Relaxed surfaces of La2Zr2O7 (Fd-3m)

Miller indices refer to the conventional cell with roughly a = 10.8 Å. A slab's termination, or an adsorbate's site, needn't be the most stable one. Unless it was free, the lattice is the bulk crystal's, which may come from another functional.

A (211) slab (20 La, 70 O and 20 Zr atoms), relaxed in r2SCAN with the first 38 atoms held:
110
Lattice="7.6468 0 0 0 18.7307 0 0 0 26.6772" pbc="T T F"
O 1.912 0.51 11.514
O 1.912 14.558 11.514
O 4.155 2.07 12.043
O 7.315 2.07 12.043
O 4.155 6.753 12.043
O 7.315 6.753 12.043
Zr 0 0 12.235
Zr 3.823 0 12.235
La 0 9.365 12.235
La 3.823 9.365 12.235
O 0.332 11.978 12.426
O 3.492 11.978 12.426
O 0.332 16.66 12.426
O 3.492 16.66 12.426
O 5.735 4.173 12.955
O 5.735 18.221 12.955
O 1.912 3.902 13.339
La 1.912 6.244 13.339
Zr 5.735 6.244 13.339
O 1.912 8.585 13.339
Zr 1.912 15.609 13.339
La 5.735 15.609 13.339
O 5.735 8.314 13.722
O 5.735 12.997 13.722
O 0.332 0.51 14.251
O 3.492 0.51 14.251
O 0.332 14.558 14.251
O 3.492 14.558 14.251
La 0 3.122 14.442
La 3.823 3.122 14.442
Zr 0 12.487 14.442
Zr 3.823 12.487 14.442
O 4.155 5.734 14.634
O 7.315 5.734 14.634
O 4.155 10.417 14.634
O 7.315 10.417 14.634
O 1.912 11.978 15.163
O 1.912 16.66 15.163
O 6.252 1.054 7.829
O 0.331 9.526 7.784
La 7.389 3.336 7.937
O 3.293 10.295 7.853
O 0.15 5.394 7.964
Zr 3.939 12.038 8.001
O 5.629 11.684 8.629
O 5.703 16.369 8.622
O 1.562 2.244 8.804
O 2.136 7.019 8.823
Zr 1.82 9.045 8.939
La 5.964 9.102 8.881
O 1.9 16.48 9.002
Zr 5.78 18.301 8.961
La 1.84 0.067 9.168
O 5.712 6.716 9.375
O 3.347 13.084 9.56
Zr 0.198 6.232 9.804
O 3.769 8.538 10.038
O 0.218 13.156 9.972
La 0.051 15.468 10.047
Zr 3.782 6.436 10.05
O 0.221 8.33 10.081
La 3.72 15.602 10.101
O 4.107 18.37 10.082
O 7.257 4.058 10.166
O 4.244 4.246 10.235
O 7.339 18.219 10.176
O 1.844 10.453 10.606
O 1.899 5.551 10.906
La 2.004 3.252 10.999
Zr 1.793 12.432 11.049
O 5.797 10.163 11.102
La 5.838 12.436 11.106
O 5.666 14.828 11.156
Zr 5.693 3.278 11.265
Zr 5.693 9.209 15.412
O 5.666 16.39 15.521
Zr 1.793 0.055 15.628
La 5.838 0.051 15.572
O 5.797 2.325 15.575
La 2.004 9.235 15.678
O 1.899 6.937 15.771
O 1.844 2.034 16.072
O 4.244 8.241 16.443
O 7.257 8.429 16.512
O 7.339 12.999 16.501
O 3.769 3.95 16.64
O 0.221 4.157 16.596
Zr 3.782 6.051 16.627
O 4.107 12.848 16.595
La 3.72 15.616 16.576
La 0.051 15.749 16.63
O 0.218 18.062 16.705
Zr 0.198 6.255 16.873
O 3.347 18.134 17.117
O 5.712 5.771 17.303
La 1.84 12.42 17.509
Zr 1.82 3.442 17.738
Zr 5.78 12.917 17.717
O 1.9 14.737 17.675
La 5.964 3.385 17.796
O 2.136 5.468 17.854
O 1.562 10.243 17.873
O 5.629 0.803 18.048
O 5.703 14.849 18.056
Zr 3.939 0.449 18.676
O 0.15 7.093 18.713
La 7.389 9.151 18.74
O 3.293 2.192 18.824
O 6.252 11.433 18.848
O 0.331 2.961 18.893
